Relaxed crystal structures

NaMn2P2 (P-3m1), relaxed in r2SCAN:
{"group": "P-3m1", "cell": {"a": 3.954, "c": 7.1}, "sites": [["Na", "1a", 0, 0, 0], ["Mn", "2d", "1/3", "2/3", 0.6205], ["P", "2d", "1/3", "2/3", 0.2818]]}

AcMn2P2 (I4/mmm), relaxed in r2SCAN:
{"group": "I4/mmm", "cell": {"a": 3.946, "c": 12.613}, "sites": [["Ac", "2a", 0, 0, 0], ["Mn", "4d", 0, 0.5, 0.25], ["P", "4e", 0, 0, 0.3618]]}

Mn2FeP (Pmmm), relaxed in r2SCAN:
{"group": "Pmmm", "cell": {"a": 3.55, "b": 3.606, "c": 3.864}, "sites": [["Mn", "1a", 0, 0, 0], ["Mn", "1d", 0.5, 0, 0.5], ["Fe", "1f", 0.5, 0.5, 0], ["P", "1g", 0, 0.5, 0.5]]}

Mn2RuP (P4/mmm), relaxed in r2SCAN:
{"group": "P4/mmm", "cell": {"a": 3.704, "c": 3.76}, "sites": [["P", "1a", 0, 0, 0], ["Ru", "1c", 0.5, 0.5, 0], ["Mn", "2e", 0, 0.5, 0.5]]}
